Relaxed structures: amorphous Si78P12La10 oxide

A learned potential made each cell by melting and quenching, and DFT then relaxed it at 0 K.

A cell of the glass, with its volume free (La4O68P4Si26), relaxed in r2SCAN+rVV10:
102
Lattice="11.5653 0 0 0 11.5653 0 0 0 11.5653" pbc="T T T"
O 3.391 0.329 0.018
Si 4.595 6.297 0.07
Si 10.915 8.007 0.269
O 5.576 5.101 0.533
O 10.686 3.871 0.576
O 7.972 4.072 0.965
O 9.721 7.252 1.049
O 3.016 9.399 0.959
O 11.164 9.399 1.056
Si 2.877 11.036 1.276
O 4.478 7.301 1.354
Si 9.433 3.534 1.49
O 1.291 11.329 1.544
Si 6.808 4.982 1.596
O 9.224 1.918 1.676
O 7.36 6.473 1.905
Si 3.327 8.19 2.04
O 1.961 7.348 2.218
Si 0.114 10.432 2.194
Si 8.679 7.318 2.288
O 8.19 8.832 2.576
O 3.747 11.357 2.553
O 7.853 11.431 2.715
O 10.464 11.362 2.69
Si 9.192 0.776 2.772
O 9.584 4.153 3.001
O 6.24 4.364 2.992
O 0.211 5.545 3.005
Si 1.442 6.474 3.468
O 3.731 8.631 3.534
O 0.707 9.674 3.504
Si 7.558 10.021 3.46
O 9.438 6.713 3.578
Si 10.329 5.347 3.801
O 5.994 9.819 3.754
O 2.747 5.648 3.953
O 2.151 3.015 4.061
La 3.462 1.114 4.266
O 9.219 1.524 4.254
Si 5.987 4.32 4.579
Si 4.785 9.209 4.61
Si 2.875 4.24 4.707
O 0.927 7.373 4.694
O 4.453 3.829 4.86
Si 0.601 8.924 4.937
O 8.278 10.044 4.903
O 5.63 0.933 5.013
O 1.347 0.456 5.229
O 6.907 3.232 5.325
O 6.208 5.748 5.267
O 10.521 5.11 5.361
O 10.661 9.048 5.501
O 5.268 8.07 5.632
O 3.972 10.25 5.605
P 9.378 1.337 5.771
Si 9.49 10.034 5.931
Si 6.474 1.813 5.995
O 10.086 11.548 5.985
O 1.592 9.387 6.11
O 2.366 4.584 6.283
Si 6.204 6.953 6.313
O 7.97 1.187 6.401
O 10.201 2.389 6.41
O 7.706 7.556 6.484
Si 1.35 0.804 6.733
Si 2.954 9.831 6.843
O 2.146 2.241 6.968
O 5.653 1.988 7.404
O 8.955 9.679 7.414
P 2.335 3.677 7.53
La 10.229 4.496 7.465
O 7.821 4.783 7.529
O 2.515 11.325 7.575
O 5.66 6.63 7.83
Si 8.42 8.209 7.776
O 0.296 0.489 7.939
O 3.455 8.916 8.017
O 3.758 3.724 8.137
O 9.732 7.254 8.062
O 1.253 4.087 8.472
O 0.599 7.658 8.61
Si 5.033 2.775 8.652
P 7.586 4.413 8.985
O 7.374 8.238 9.012
Si 1.428 11.508 9.021
O 6.173 3.764 9.221
P 10.853 7.218 9.19
Si 6.368 6.979 9.263
O 8.739 3.625 9.488
O 10.85 5.752 9.584
O 1.929 1.293 9.704
O 4.463 1.875 9.836
O 7.355 5.767 9.772
O 1.335 10.21 9.868
La 2.471 8.206 9.991
O 10.291 8.204 10.273
O 5.285 7.237 10.427
Si 3.109 1.708 10.767
O 3.15 5.983 11.032
La 0.995 4.677 11.23
O 2.612 3.006 11.517
O 0.677 7.183 11.488

A cell of the glass, with its volume free (La2O65P4Si26), relaxed in r2SCAN+rVV10:
97
Lattice="11.2164 0 0 0 11.2164 0 0 0 11.2164" pbc="T T T"
O 11.153 3.803 0.043
Si 10.458 10.145 0.003
Si 0.935 2.531 0.056
O 2.523 2.927 0.181
Si 9.726 4.636 0.157
O 2.609 7.241 0.23
O 5.132 9.412 0.168
O 7.92 1.338 0.252
O 0.818 10.239 0.441
P 3.945 3.148 0.806
O 0.191 7.025 0.883
O 9.732 10.981 1.185
O 0.707 1.53 1.324
O 4.591 1.819 1.309
P 1.624 6.94 1.378
Si 1.264 0.03 1.642
Si 8.731 0.965 1.601
O 9.493 4.888 1.732
O 2.852 0.127 1.77
Si 5.445 9.244 1.762
O 3.918 4.091 1.937
O 1.781 5.627 2.029
O 9.473 2.282 2.181
O 1.768 8.16 2.308
O 6.968 9.056 2.329
O 5.216 10.713 2.392
Si 4.19 0.695 2.455
O 4.513 8.137 2.493
O 7.79 0.372 2.749
Si 9.467 3.751 2.869
O 0.874 10.545 3.053
Si 7.665 10.098 3.385
Si 1.488 9.139 3.588
O 9.132 9.432 3.592
O 8.117 3.884 3.752
O 10.789 4.047 3.798
O 4.244 1.205 3.977
La 2.358 4.476 3.965
Si 3.965 7.914 4.028
O 2.936 9.201 4.316
O 3.13 6.598 4.362
O 0.289 8.534 4.485
O 2.051 2.275 4.715
Si 10.151 9.373 4.827
O 7.012 10.401 4.86
O 7.26 6.067 5.005
O 5.283 7.961 5.001
Si 7.874 4.567 5.203
Si 3.418 1.745 5.302
O 10.516 10.868 5.296
Si 10.74 3.933 5.468
O 10.582 2.339 5.649
O 4.203 3.156 5.78
Si 6.067 6.812 5.821
O 9.305 4.55 5.939
O 0.846 4.687 5.986
O 9.342 8.496 5.96
O 6.778 3.727 6.06
Si 10.123 0.923 6.205
O 4.989 5.647 6.235
O 8.494 0.911 6.312
Si 7.225 11.125 6.306
O 3.445 0.68 6.57
Si 5.282 4.081 6.566
O 5.926 0.693 6.88
O 6.705 7.456 7.147
O 10.388 6.522 7.17
P 10.086 7.987 7.261
O 0.134 8.785 7.389
O 7.481 9.997 7.413
O 10.927 0.766 7.594
La 1.452 6.609 7.607
Si 4.566 0.457 7.754
Si 7.413 8.554 8.079
O 5.125 3.983 8.166
O 8.983 8.17 8.373
O 4.638 10.318 8.682
O 4.333 1.615 8.877
Si 10.642 1.046 9.129
O 9.341 1.994 9.257
Si 5.24 2.874 9.316
O 6.761 2.383 9.4
O 2.882 5.798 9.365
O 6.559 8.65 9.435
O 0.528 7.283 9.517
O 3.877 8.043 9.495
Si 5.06 9.155 9.777
O 10.258 10.864 9.808
O 0.702 1.728 9.884
Si 8.12 2.37 10.235
P 3.659 6.676 10.314
O 9.68 6.011 10.55
Si 10.665 7.286 10.651
O 4.791 3.476 10.771
O 8.459 3.815 10.828
O 4.886 6.241 10.97
O 9.886 8.663 11.024

A cell of the glass, with its volume free (La4O68P4Si26), relaxed in r2SCAN+rVV10:
102
Lattice="11.3017 0 0 0 11.3017 0 0 0 11.3017" pbc="T T T"
Si 1.071 3.049 0.137
Si 8.663 7.141 0.066
O 0.786 1.419 0.252
O 0.089 10.145 0.376
O 4.655 2.474 0.506
O 11.217 4.084 0.477
O 5.407 9.668 0.558
Si 10.83 0.44 0.732
Si 9.613 4.192 0.745
O 4.78 5.083 0.724
O 9.231 5.776 0.679
P 10.945 8.706 0.865
O 2.357 3.475 1.001
O 7.915 8.05 1.12
O 0.806 7.88 1.246
Si 3.613 2.741 1.749
Si 5.915 9.73 2.092
O 9.492 3.507 2.203
O 10.066 8.949 2.15
O 10.585 0.497 2.271
Si 4.498 5.256 2.325
O 7.48 10.071 2.283
O 2.901 1.567 2.595
Si 8.437 8.756 2.602
O 3.205 6.087 2.708
O 4.315 3.708 2.824
O 5.069 10.915 2.805
O 5.625 8.362 2.962
O 5.833 5.775 3.093
O 0.676 2.846 3.325
O 8.02 7.352 3.408
Si 10.492 3.563 3.507
La 1.188 6.636 3.506
Si 6.45 7.13 3.663
O 10.787 5.098 3.822
Si 1.927 1.984 3.9
O 1.234 9.082 4.142
O 8.829 9.459 4.195
La 10.937 10.807 4.236
Si 5.01 10.903 4.429
O 1.531 0.594 4.541
O 9.648 2.514 4.518
O 3.867 9.89 4.863
O 4.657 1.034 5.006
O 2.83 2.797 5.046
O 6.488 10.537 5.002
O 2.934 7.576 5.199
Si 2.488 9.121 5.193
O 6.33 7.107 5.317
Si 7.923 9.986 5.436
O 1.542 5.444 5.696
O 7.201 2.461 5.89
Si 8.849 2.79 5.891
O 5.779 4.542 5.897
Si 3.688 1.807 6.023
O 8.985 11.071 6.037
O 8.98 4.352 6.171
La 3.916 5.964 6.3
O 0.481 3.228 6.526
Si 7.295 7.353 6.637
O 7.68 8.916 6.613
O 1.956 9.738 6.605
P 6.166 3.342 6.708
P 0.906 4.601 6.786
O 0.055 0.129 6.935
O 2.746 0.958 7.011
O 4.822 2.557 6.97
O 8.705 6.655 7
O 9.463 1.977 7.139
Si 9.808 0.423 7.304
Si 9.395 5.248 7.433
Si 1.634 11.121 7.394
O 11.051 5.449 7.486
O 2.199 4.645 7.817
O 6.262 6.949 7.837
O 6.757 3.686 8.041
O 3.373 7.268 8.164
O 9.291 11.125 8.697
O 8.883 4.625 8.821
O 1.633 10.955 8.98
O 7.862 1.9 9.313
Si 2.543 4.441 9.407
Si 6.282 7.423 9.4
O 6.158 9.012 9.402
Si 7.838 3.529 9.566
O 4.05 3.941 9.659
P 3.407 7.178 9.665
Si 8.497 0.571 9.927
O 1.467 3.36 9.893
O 4.677 11.156 9.893
O 2.514 5.946 10.099
O 4.907 6.808 10.057
O 7.668 6.944 10.099
O 6.529 4.019 10.443
O 2.971 8.387 10.422
Si 5.897 10.269 10.393
O 7.334 10.967 10.557
La 2.733 10.684 10.815
O 8.817 3.407 10.941
Si 5.047 3.871 10.97
O 9.599 0.739 11.085
O 10.044 8.093 11.05

A cell of the glass, with its volume free (La4O68P4Si26), relaxed in r2SCAN+rVV10:
102
Lattice="11.4107 0 0 0 11.4107 0 0 0 11.4107" pbc="T T T"
O 7.237 10.593 0.035
O 5.508 7.556 0.333
O 0.148 0.728 0.475
Si 6.298 3.41 0.498
O 1.088 9.629 0.54
O 9.899 10.1 0.519
Si 10.418 1.92 0.582
O 8.983 1.105 0.659
La 11.366 5.128 0.654
O 2.524 7.326 0.759
Si 2.508 8.953 0.912
Si 8.553 10.965 0.901
O 6.121 4.888 1.101
Si 11.344 10.632 1.057
O 6.589 2.433 1.785
Si 6.099 7.832 1.806
O 7.706 8 1.848
O 1.544 4.064 1.873
O 10.362 2.846 1.962
O 0.021 6.935 2.071
O 5.506 9.235 2.324
O 2.92 9.362 2.392
O 8.212 10.555 2.442
Si 5.496 5.089 2.59
O 4.054 4.451 2.707
O 11.298 10.838 2.66
O 5.621 6.669 2.854
Si 2.614 3.707 2.983
Si 8.314 9.021 2.979
O 2.96 2.11 3.143
O 9.808 8.615 3.318
Si 4.261 9.628 3.267
P 6.779 2.675 3.353
Si 9.774 3.152 3.436
Si 11.17 7.721 3.416
O 8.302 2.452 3.578
O 6.543 4.234 3.554
O 9.568 4.762 3.607
O 4.369 11.195 3.569
O 0.874 8.8 3.953
Si 0.65 10.404 4.02
Si 3.251 0.839 4.1
O 5.936 1.861 4.203
O 1.938 11.305 4.182
O 7.438 8.798 4.337
O 2.135 4.295 4.438
O 4.232 8.639 4.544
O 10.75 2.617 4.599
O 10.954 6.743 4.698
Si 9.785 5.681 4.961
O 8.407 6.47 5.346
O 11.156 10.741 5.339
O 4.023 5.965 5.363
O 3.552 1.25 5.605
Si 7.514 7.799 5.6
Si 4.391 7.543 5.71
Si 2.815 4.865 5.775
O 6.019 7.287 6.03
Si 10.973 3.2 6.121
O 10.33 4.715 6.128
O 3.79 3.716 6.47
O 0.983 3.024 6.774
O 7.638 3.874 6.788
O 1.858 5.632 6.785
Si 3.838 2.105 6.916
O 8.084 8.637 6.852
P 11.095 10.436 6.87
O 3.599 7.978 7.015
O 6.982 11.135 6.975
O 9.952 2.401 7.139
O 11.398 8.978 7.131
O 9.595 10.768 7.121
O 5.446 1.983 7.293
La 5.812 4.936 7.391
Si 8.164 10.121 7.461
Si 8.593 3.033 7.749
O 0.504 11.366 7.704
La 1.619 7.446 7.935
Si 6.49 0.959 7.951
O 3.003 1.642 8.161
O 7.798 1.789 8.399
La 0.945 2.01 8.87
O 9.098 3.974 9.01
O 4.386 4.204 9.122
O 8.081 10.038 9.073
O 5.979 0.27 9.338
O 7.114 5.427 9.36
O 5.741 9.135 9.691
O 3.733 7.298 9.83
Si 6.75 10.382 9.927
P 8.216 4.688 10.088
O 1.371 6.134 10.119
O 2.489 3.05 10.435
P 3.789 3.769 10.433
Si 4.691 8.385 10.618
O 10.814 2.934 10.841
Si 2.765 6.408 10.848
O 7.529 3.452 10.86
O 9.101 5.43 11.032
O 4.886 2.949 11.228
O 3.592 5.084 11.299
O 3.643 9.458 11.258

A cell of the glass, with its volume free (La2O65P4Si26), relaxed in r2SCAN+rVV10:
97
Lattice="11.3489 0 0 0 11.3489 0 0 0 11.3489" pbc="T T T"
O 5.454 3.654 0.031
O 8.929 1.105 0.122
O 1.412 9.652 0.224
O 9.437 6.555 0.299
O 5.893 11.279 0.375
Si 4.032 3.047 0.508
Si 2.372 10.88 0.748
O 7.326 5.145 1.035
O 1.647 6.311 1.249
O 3.102 4.054 1.341
Si 1.625 4.735 1.257
O 4.324 1.732 1.392
O 1.479 0.678 1.497
Si 4.899 0.234 1.632
Si 8.555 6.052 1.572
Si 9.324 1.252 1.689
O 3.662 10.52 1.657
O 9.959 2.712 1.929
O 10.38 0.107 2.124
O 10.071 8.482 2.43
O 0.707 4.206 2.522
O 9.596 5.235 2.516
O 7.858 7.201 2.463
O 7.717 9.828 2.519
O 8.025 1.109 2.627
Si 0.544 0.049 2.718
La 0.799 7.838 2.721
Si 10.496 3.93 2.816
O 5.68 0.148 3.029
Si 8.596 8.547 3.015
O 1.196 9.991 3.02
Si 7.242 11.183 3.27
O 0.451 0.851 4.153
O 5.343 8.858 4.289
O 10.331 3.614 4.416
O 8.632 8.617 4.671
O 7.627 11.031 4.825
O 3.385 7.358 4.898
O 0.924 7.396 5.096
O 5.722 6.524 5.206
P 4.887 7.841 5.208
O 8.185 2.245 5.461
Si 11.293 0.363 5.616
Si 8.604 9.969 5.559
O 10.105 10.624 5.605
Si 9.766 2.857 5.683
O 6.683 4.215 5.725
P 2.124 6.871 5.794
O 2.165 5.385 5.955
O 10.729 1.755 6.298
P 7.612 3.273 6.488
Si 6.018 5.556 6.498
O 1.151 11.176 6.531
O 4.851 8.226 6.738
O 4.436 2.319 6.782
O 9.035 3.863 6.84
O 8.051 9.729 7.077
O 6.394 0.355 7.199
O 2.363 7.579 7.175
O 7.345 6.047 7.287
O 4.768 5.263 7.4
La 2.894 3.896 7.605
Si 5.545 1.644 7.657
O 6.9 2.735 7.719
O 3.265 10.023 7.678
Si 3.613 8.455 7.793
Si 1.924 10.91 7.908
Si 7.314 10.74 8.119
O 2.404 1.025 8.475
O 0.737 3.502 8.787
Si 7.539 6.365 8.854
O 1.05 10.024 8.931
O 8.48 0.158 8.991
O 9.016 6.949 9.092
O 4.97 1.321 9.154
O 6.476 7.509 9.217
O 6.274 10.164 9.231
O 3.934 7.972 9.289
O 2.227 5.325 9.486
Si 3.449 1.218 9.718
O 11.047 5.568 9.732
P 0.929 4.609 9.788
O 7.183 5.069 9.788
Si 10.152 6.815 10.23
Si 5.213 7.578 10.219
O 11.094 8.115 10.273
Si 0.35 9.597 10.323
O 3.23 2.635 10.47
O 10.536 10.679 10.525
Si 9.013 11.163 10.502
O 3.094 0.023 10.712
Si 6.439 10.035 10.858
O 5.153 6.19 11.04
O 8.055 9.958 11.054
Si 6.283 5.01 11.157
O 0.881 4.09 11.269
O 5.556 8.751 11.281

A cell of the glass, with its volume free (La4O68P4Si26), relaxed in r2SCAN+rVV10:
102
Lattice="11.5986 0 0 0 11.5986 0 0 0 11.5986" pbc="T T T"
O 0.2 7.849 0.343
Si 4.772 10.393 0.313
O 6.143 11.245 0.413
La 0.988 3.771 0.591
Si 10.495 6.811 0.738
Si 7.69 10.876 0.662
O 2.193 6.212 1.09
O 11.13 5.453 1.228
O 8.403 0.506 1.432
O 5.136 2.911 1.501
O 11.504 11.543 1.541
O 7.839 9.573 1.625
O 9.562 7.599 1.82
O 4.662 9.722 1.842
O 7.792 3.029 1.938
O 4.637 6.232 1.864
O 10.403 2.146 1.959
O 6.959 7.165 2.145
O 2.183 9.633 2.216
Si 8.796 1.811 2.256
P 11.569 1.134 2.428
O 1.244 1.943 2.39
Si 3.067 5.815 2.397
Si 8.229 8.242 2.428
Si 6.308 3.293 2.547
O 2.9 4.315 2.849
P 5.86 6.333 2.783
P 3.474 10.104 2.802
O 6.374 4.915 3.006
O 3.538 11.563 3.18
O 2.848 6.875 3.613
O 5.866 2.452 3.818
O 11.219 0.746 3.907
O 8.786 1.61 3.873
La 3.509 2.161 3.942
O 8.301 8.41 4.015
O 5.403 7.008 4.098
O 3.88 9.274 4.083
Si 3.907 7.712 4.491
Si 10.11 1.551 4.843
O 10.801 2.94 5.263
Si 8.456 8.665 5.621
O 9.469 9.902 5.833
O 4.162 1.171 5.947
O 3.689 7.652 6.049
La 6.794 2.081 6.055
O 9.581 0.841 6.169
O 8.44 3.552 6.199
O 5.262 3.905 6.266
O 9.195 7.445 6.35
O 6.985 8.867 6.28
O 7.093 11.46 6.394
Si 9.976 3.693 6.505
O 10.415 5.244 6.453
O 4.788 10.323 6.946
Si 9.906 11.024 6.908
Si 3.89 0.068 7.086
Si 6.405 10.208 7.056
O 11.491 11.072 7.104
O 2.363 11.218 7.217
Si 9.798 6.392 7.389
Si 3.34 7.127 7.525
O 3.703 5.579 7.61
Si 4.846 4.451 7.675
O 10.424 3.078 7.941
O 1.775 7.105 7.869
Si 1.054 0.112 8.049
O 1.058 1.757 8.033
O 0.97 4.488 8.238
O 11.021 6.792 8.39
O 9.247 10.832 8.365
O 6.375 2.007 8.494
O 8.669 6.023 8.504
O 4.222 0.715 8.61
O 4.178 3.226 8.622
Si 0.835 6.042 8.649
O 4.042 8.123 8.605
Si 0.277 3.038 8.688
O 5.957 5.149 8.657
O 6.768 10.062 8.661
P 5.001 1.968 9.057
Si 8.24 10.015 9.326
O 8.705 8.473 9.438
O 0.957 11.131 9.534
Si 8.558 6.921 9.853
Si 5.875 5.645 10.185
Si 4.099 8.026 10.215
O 0.192 2.959 10.28
O 1.192 6.031 10.273
O 4.543 6.516 10.542
O 7.123 6.603 10.524
O 4.968 1.967 10.607
O 8.37 10.636 10.822
O 2.584 8.196 10.907
O 5.032 9.134 10.896
O 9.66 6.603 10.976
O 5.815 4.382 11.179
O 3.165 3.71 11.523
Si 1.552 7.054 11.468
Si 4.673 3.288 11.573
La 1.29 10.415 11.586
O 3.426 11.15 11.59
